Relaxed structures from a DFT study of F on O's site next to Na on Mg's site in MgO (Fm-3m)

They can include metastable forms and reference structures, such as a clean host or a free molecule. Learned potentials proposed many of the starting structures, and made any amorphous part.

A periodic cell (FMg79NaO79), relaxed in HSE06:
160
Lattice="4.2019 8.4039 -8.4039 8.4039 8.4039 4.2019 8.4039 -8.4039 4.2019" pbc="T T T"
Mg 4.2 6.316 -6.317
O 6.304 6.324 -6.324
Mg 8.4 6.302 -6.303
Mg 8.4 10.507 -6.303
Mg 6.282 8.404 -6.192
O 8.389 2.113 -4.202
Mg 10.52 2.084 -4.203
O 2.102 4.2 -4.2
Mg 4.2 4.203 -4.202
O 6.301 4.205 -4.202
Mg 8.405 4.198 -4.202
O 10.495 4.213 -4.205
Mg 12.594 4.228 -4.203
O 4.206 6.292 -4.19
Mg 6.297 6.294 -4.188
O 8.397 6.306 -4.206
Mg 10.499 6.303 -4.204
O 6.316 8.404 -4.169
Mg 8.407 8.404 -4.19
O 10.498 8.404 -4.207
O 8.396 10.503 -4.206
Mg 10.499 10.506 -4.204
O 10.495 12.595 -4.205
Mg 12.594 12.581 -4.203
O 8.391 0.001 -2.091
Mg 10.521 0 -2.12
O 2.102 2.081 -2.079
Mg 4.198 2.102 -2.099
O 6.295 2.099 -2.096
Mg 8.408 2.097 -2.107
O 10.509 2.102 -2.102
Mg 12.604 2.089 -2.115
O 14.708 2.081 -2.122
O 4.198 4.197 -2.096
Mg 6.303 4.2 -2.099
O 8.403 4.199 -2.102
Mg 10.508 4.198 -2.107
O 12.609 4.215 -2.091
Mg 14.703 4.218 -2.093
O 6.303 6.298 -2.097
Mg 8.403 6.297 -2.102
O 10.504 6.303 -2.107
Mg 12.604 6.306 -2.101
O 14.704 6.308 -2.099
Mg 16.81 6.31 -2.096
O 8.407 8.404 -2.103
Mg 10.507 8.404 -2.109
O 12.607 8.404 -2.106
Mg 14.708 8.404 -2.104
Mg 8.403 10.512 -2.102
O 10.504 10.506 -2.107
Mg 12.604 10.503 -2.101
O 14.704 10.5 -2.099
Mg 16.811 10.498 -2.096
Mg 10.508 12.61 -2.107
O 12.609 12.593 -2.091
Mg 14.703 12.591 -2.093
O 12.632 0.001 -1.994
Mg 6.312 -2.109 0
O 8.404 -2.1 -0.004
Mg 10.509 -2.096 -0.005
F 2.207 0 0.001
Mg 4.292 0 0.001
O 6.312 0 0.002
Mg 8.412 0 -0.006
O 10.497 0 0.007
Mg 12.594 0 0.023
O 4.18 2.086 0.001
Mg 6.312 2.11 0
O 8.404 2.101 -0.004
Mg 10.509 2.097 -0.005
O 12.61 2.113 0.012
Mg 14.701 2.11 0.014
Mg 2.081 2.214 0
Mg 4.21 4.217 0.002
O 6.298 4.198 0.001
Mg 8.405 4.202 -0.001
O 10.506 4.204 0.001
Mg 12.604 4.202 0
O 14.704 4.2 -0.001
Mg 16.809 4.207 -0.001
Mg 6.308 6.307 0.004
O 8.409 6.291 -0.011
Mg 10.501 6.294 -0.014
O 12.601 6.308 0.006
Mg 14.705 6.302 0.002
O 16.793 6.292 0
Mg 18.924 6.321 -0.001
Mg 8.395 8.404 -0.022
O 10.52 8.404 -0.032
Mg 12.612 8.404 -0.011
O 14.698 8.404 0.004
Mg 16.796 8.404 -0.001
O 18.8 8.404 -0.001
Na 20.992 8.404 0
Mg 10.5 10.514 -0.014
O 12.601 10.501 0.006
Mg 14.705 10.507 0.002
O 8.431 8.405 1.994
Mg 10.485 8.405 1.99
Mg 6.306 -4.204 2.104
O 8.407 -4.188 2.09
Mg 10.501 -4.186 2.093
O 6.297 -2.095 2.096
Mg 8.405 -2.097 2.096
O 10.506 -2.096 2.099
Mg 12.606 -2.101 2.105
O 4.179 0 2.086
Mg 6.31 0 2.108
O 8.4 0 2.1
Mg 10.503 0 2.101
O 12.605 0.001 2.105
Mg 14.705 0.001 2.109
O 6.296 2.096 2.096
Mg 8.405 2.098 2.096
O 10.506 2.097 2.099
Mg 12.606 2.103 2.105
O 14.707 2.107 2.105
Mg 6.306 4.205 2.104
O 8.407 4.189 2.09
Mg 10.501 4.187 2.093
O 12.602 4.208 2.106
Mg 14.707 4.205 2.103
O 16.806 4.206 2.1
O 6.306 6.302 2.101
Mg 8.402 6.316 2.115
O 10.506 6.324 2.123
Mg 12.602 6.304 2.103
O 14.699 6.306 2.106
Mg 16.812 6.308 2.095
O 18.913 6.303 2.1
O 12.584 8.404 2.119
Mg 14.715 8.404 2.095
O 8.43 -6.194 4.202
O 10.519 -4.167 4.202
O 8.4 -2.093 4.199
Mg 10.508 -2.09 4.202
O 12.61 -2.098 4.203
Mg 8.404 0 4.2
O 10.503 0 4.199
Mg 12.611 0 4.206
O 14.702 0.001 4.194
O 8.4 2.094 4.199
Mg 10.508 2.091 4.202
O 12.61 2.099 4.203
Mg 14.712 2.098 4.206
O 16.813 2.114 4.191
O 10.519 4.168 4.202
Mg 12.614 4.188 4.204
O 14.702 4.207 4.203
Mg 16.809 4.203 4.201
O 8.43 6.195 4.202
Mg 10.485 6.19 4.202
O 12.584 6.319 4.203
O 12.601 -4.204 6.3
O 12.594 0.001 6.292
Mg 14.723 0.001 6.32
O 14.71 2.103 6.303
Mg 16.806 2.089 6.316
O 12.601 4.205 6.3

A periodic cell (FMg79NaO79), relaxed in DD-r2SCAN (33.3% exact exchange):
160
Lattice="4.1658 8.3316 -8.3316 8.3316 8.3316 4.1658 8.3316 -8.3316 4.1658" pbc="T T T"
Mg 4.163 6.262 -6.262
O 6.25 6.269 -6.269
Mg 8.328 6.247 -6.248
Mg 8.328 10.416 -6.248
Mg 6.227 8.332 -6.142
O 8.318 2.094 -4.165
Mg 10.431 2.065 -4.166
O 2.084 4.164 -4.163
Mg 4.164 4.167 -4.165
O 6.246 4.168 -4.166
Mg 8.333 4.161 -4.165
O 10.405 4.176 -4.168
Mg 12.486 4.191 -4.166
O 4.17 6.238 -4.154
Mg 6.243 6.241 -4.152
Mg 10.409 6.248 -4.167
O 8.324 6.251 -4.169
Mg 8.334 8.332 -4.154
O 10.408 8.332 -4.17
O 8.324 10.412 -4.169
Mg 10.409 10.415 -4.167
O 10.405 12.487 -4.168
Mg 12.486 12.472 -4.166
O 6.26 8.332 -4.134
O 8.32 0 -2.073
Mg 10.432 0 -2.102
O 2.084 2.063 -2.061
Mg 4.162 2.083 -2.081
O 6.241 2.08 -2.077
Mg 8.336 2.078 -2.088
O 10.418 2.084 -2.083
Mg 12.495 2.07 -2.096
O 14.582 2.063 -2.103
O 4.162 4.16 -2.077
Mg 6.249 4.164 -2.081
O 8.33 4.163 -2.083
Mg 10.417 4.162 -2.088
O 12.501 4.178 -2.073
Mg 14.576 4.18 -2.075
O 6.249 6.244 -2.078
Mg 8.331 6.243 -2.083
O 10.414 6.248 -2.088
Mg 12.496 6.251 -2.082
O 14.577 6.253 -2.08
Mg 16.666 6.255 -2.077
O 8.334 8.332 -2.084
Mg 10.416 8.332 -2.09
O 12.498 8.332 -2.087
Mg 14.581 8.332 -2.085
Mg 8.331 10.42 -2.083
O 10.414 10.415 -2.088
Mg 12.496 10.412 -2.082
O 14.577 10.41 -2.08
Mg 16.666 10.408 -2.077
Mg 10.417 12.501 -2.088
O 12.501 12.485 -2.073
Mg 14.576 12.483 -2.075
O 12.523 0 -1.979
Mg 6.258 -2.091 0.001
O 8.332 -2.083 -0.002
Mg 10.419 -2.079 -0.004
F 2.186 0 0.001
Mg 4.253 0 0.002
O 6.258 0 0.003
Mg 8.34 0 -0.005
O 10.407 0 0.008
Mg 12.486 0 0.024
O 4.144 2.067 0.002
Mg 6.258 2.091 0.001
O 8.332 2.083 -0.002
Mg 10.419 2.078 -0.004
O 12.501 2.093 0.012
Mg 14.575 2.091 0.014
Mg 2.062 2.19 0.001
Mg 4.173 4.179 0.003
O 6.244 4.162 0.002
Mg 8.332 4.165 0
O 10.416 4.168 0.002
Mg 12.495 4.165 0
O 14.578 4.163 0
Mg 16.665 4.17 0
O 8.336 6.238 -0.009
Mg 10.41 6.24 -0.012
Mg 14.579 6.247 0.002
O 16.649 6.238 0.001
Mg 6.254 6.252 0.005
O 12.493 6.253 0.007
Mg 18.762 6.266 0
Mg 8.323 8.332 -0.021
O 10.429 8.332 -0.03
Mg 12.503 8.332 -0.009
O 14.571 8.332 0.005
Mg 16.651 8.332 -0.001
O 18.64 8.332 0
Na 20.813 8.332 0.001
Mg 10.41 10.423 -0.012
O 12.493 10.41 0.006
Mg 14.579 10.416 0.002
O 8.358 8.332 1.981
Mg 10.394 8.332 1.979
Mg 6.251 -4.168 2.087
O 8.334 -4.153 2.073
Mg 10.41 -4.152 2.076
O 6.242 -2.077 2.079
Mg 8.333 -2.08 2.079
O 10.415 -2.079 2.082
Mg 12.498 -2.084 2.088
O 4.143 0 2.068
Mg 6.256 0 2.09
O 8.328 0 2.083
Mg 10.413 0 2.084
O 12.496 0 2.089
Mg 14.579 0 2.092
O 6.242 2.077 2.079
Mg 8.333 2.08 2.079
O 10.415 2.079 2.083
Mg 12.498 2.084 2.088
O 14.581 2.088 2.088
O 4.161 4.163 2.081
Mg 6.251 4.168 2.087
O 8.334 4.153 2.073
Mg 10.41 4.152 2.076
O 12.494 4.171 2.089
Mg 14.58 4.168 2.085
O 16.662 4.169 2.083
O 6.252 6.247 2.084
Mg 12.494 6.248 2.085
O 18.75 6.248 2.083
Mg 8.329 6.261 2.098
O 10.416 6.269 2.105
O 14.572 6.251 2.089
Mg 16.667 6.253 2.078
O 12.475 8.332 2.102
Mg 14.588 8.332 2.078
O 8.357 -6.144 4.166
O 10.427 -4.133 4.167
O 8.328 -2.075 4.164
Mg 10.418 -2.072 4.167
O 12.501 -2.081 4.168
Mg 8.332 0 4.165
O 10.412 0 4.164
Mg 12.502 0 4.171
O 14.576 0 4.16
O 8.328 2.075 4.164
Mg 10.418 2.072 4.167
O 12.501 2.08 4.168
Mg 14.585 2.079 4.171
O 16.668 2.094 4.157
O 10.427 4.133 4.167
Mg 12.504 4.152 4.169
O 14.576 4.17 4.168
Mg 16.664 4.166 4.166
O 8.357 6.144 4.166
Mg 10.394 6.141 4.167
O 12.475 6.265 4.168
O 12.486 0 6.24
O 14.583 2.084 6.25
O 12.493 4.169 6.246
Mg 14.597 0 6.268
Mg 16.661 2.07 6.263

A periodic cell (FMg79NaO79), relaxed in r2SCAN:
160
Lattice="4.2038 8.4076 -8.4076 8.4076 8.4076 4.2038 8.4076 -8.4076 4.2038" pbc="T T T"
Mg 4.202 6.319 -6.319
O 6.307 6.326 -6.326
Mg 8.404 6.304 -6.305
Mg 8.404 10.511 -6.305
Mg 6.284 8.408 -6.197
O 8.393 2.113 -4.203
Mg 10.526 2.084 -4.204
O 2.103 4.202 -4.201
Mg 4.202 4.205 -4.203
O 6.303 4.206 -4.204
Mg 8.409 4.199 -4.204
O 10.5 4.214 -4.206
Mg 12.6 4.229 -4.204
O 4.208 6.295 -4.192
Mg 6.3 6.297 -4.19
O 8.4 6.308 -4.207
Mg 10.504 6.305 -4.205
O 6.318 8.408 -4.171
Mg 8.41 8.408 -4.192
O 10.503 8.408 -4.208
O 8.4 10.507 -4.207
Mg 10.504 10.51 -4.205
O 10.5 12.601 -4.206
Mg 12.6 12.586 -4.204
O 8.396 0 -2.092
Mg 10.527 0 -2.121
O 2.103 2.081 -2.079
Mg 4.2 2.102 -2.099
O 6.298 2.099 -2.096
Mg 8.412 2.097 -2.107
O 10.514 2.102 -2.102
Mg 12.609 2.089 -2.115
O 14.715 2.082 -2.122
O 4.2 4.198 -2.096
Mg 6.306 4.202 -2.1
O 8.406 4.2 -2.102
Mg 10.512 4.2 -2.107
O 12.615 4.216 -2.091
Mg 14.709 4.219 -2.094
O 6.306 6.301 -2.097
Mg 8.407 6.3 -2.102
O 10.509 6.305 -2.107
Mg 12.61 6.308 -2.101
O 14.71 6.31 -2.099
Mg 16.818 6.313 -2.096
O 8.41 8.408 -2.103
Mg 10.511 8.408 -2.109
O 12.612 8.408 -2.106
Mg 14.714 8.408 -2.104
Mg 8.407 10.515 -2.102
O 10.509 10.51 -2.107
Mg 12.61 10.507 -2.101
O 14.71 10.505 -2.099
Mg 16.818 10.503 -2.096
Mg 10.512 12.615 -2.107
O 12.615 12.599 -2.091
Mg 14.709 12.596 -2.094
O 12.637 0 -1.996
Mg 6.315 -2.111 0.001
O 8.408 -2.102 -0.003
Mg 10.514 -2.097 -0.004
F 2.205 0 0.002
Mg 4.293 0 0.002
O 6.315 0 0.003
Mg 8.416 0 -0.005
O 10.502 0 0.008
Mg 12.6 0 0.024
O 4.181 2.086 0.002
Mg 6.315 2.111 0.001
O 8.408 2.102 -0.003
Mg 10.514 2.097 -0.004
O 12.615 2.113 0.012
Mg 14.708 2.11 0.014
Mg 2.081 2.212 0.001
Mg 4.211 4.218 0.003
O 6.301 4.2 0.002
Mg 8.408 4.203 0
O 10.511 4.206 0.002
Mg 12.609 4.203 0
O 14.711 4.201 0
Mg 16.817 4.208 0
Mg 6.311 6.309 0.005
O 8.412 6.294 -0.009
Mg 10.505 6.297 -0.012
O 12.607 6.31 0.007
Mg 14.712 6.304 0.003
O 16.801 6.295 0.001
Mg 18.933 6.324 0
Mg 8.398 8.408 -0.021
O 10.524 8.408 -0.03
Mg 12.617 8.408 -0.01
O 14.704 8.408 0.005
Mg 16.803 8.408 -0.001
O 18.81 8.408 0
Na 21.003 8.408 0.001
Mg 10.505 10.518 -0.012
O 12.607 10.505 0.007
Mg 14.712 10.511 0.003
O 8.434 8.408 1.998
Mg 10.489 8.408 1.995
Mg 6.308 -4.206 2.106
O 8.41 -4.191 2.092
Mg 10.505 -4.189 2.095
O 6.299 -2.096 2.098
Mg 8.409 -2.099 2.098
O 10.51 -2.098 2.101
Mg 12.612 -2.103 2.107
O 4.181 0 2.087
Mg 6.313 0 2.11
O 8.404 0 2.102
Mg 10.508 0 2.103
O 12.61 0 2.107
Mg 14.712 0 2.111
O 6.299 2.096 2.098
Mg 8.409 2.099 2.098
O 10.51 2.098 2.101
Mg 12.612 2.103 2.107
O 14.714 2.107 2.107
Mg 6.308 4.206 2.106
O 8.41 4.191 2.092
Mg 10.505 4.189 2.095
O 12.608 4.209 2.108
Mg 14.713 4.206 2.104
O 16.814 4.207 2.102
O 6.309 6.304 2.103
Mg 8.406 6.318 2.117
O 10.511 6.326 2.124
Mg 12.607 6.306 2.105
O 14.705 6.308 2.108
Mg 16.819 6.31 2.097
O 18.921 6.305 2.102
O 12.589 8.408 2.121
Mg 14.721 8.408 2.097
O 8.433 -6.199 4.204
O 10.523 -4.17 4.205
O 8.404 -2.094 4.202
Mg 10.513 -2.091 4.205
O 12.616 -2.099 4.206
Mg 8.408 0 4.203
O 10.507 0 4.202
Mg 12.616 0 4.209
O 14.709 0 4.198
O 8.404 2.094 4.202
Mg 10.513 2.091 4.205
O 12.616 2.099 4.206
Mg 14.719 2.098 4.209
O 16.82 2.113 4.195
O 10.523 4.17 4.205
Mg 12.619 4.19 4.207
O 14.709 4.208 4.206
Mg 16.816 4.204 4.204
O 8.433 6.199 4.204
Mg 10.489 6.196 4.205
O 12.589 6.322 4.206
O 12.607 -4.207 6.303
O 12.599 0 6.296
Mg 14.73 0 6.325
O 14.717 2.103 6.307
Mg 16.813 2.089 6.321
O 12.607 4.207 6.303
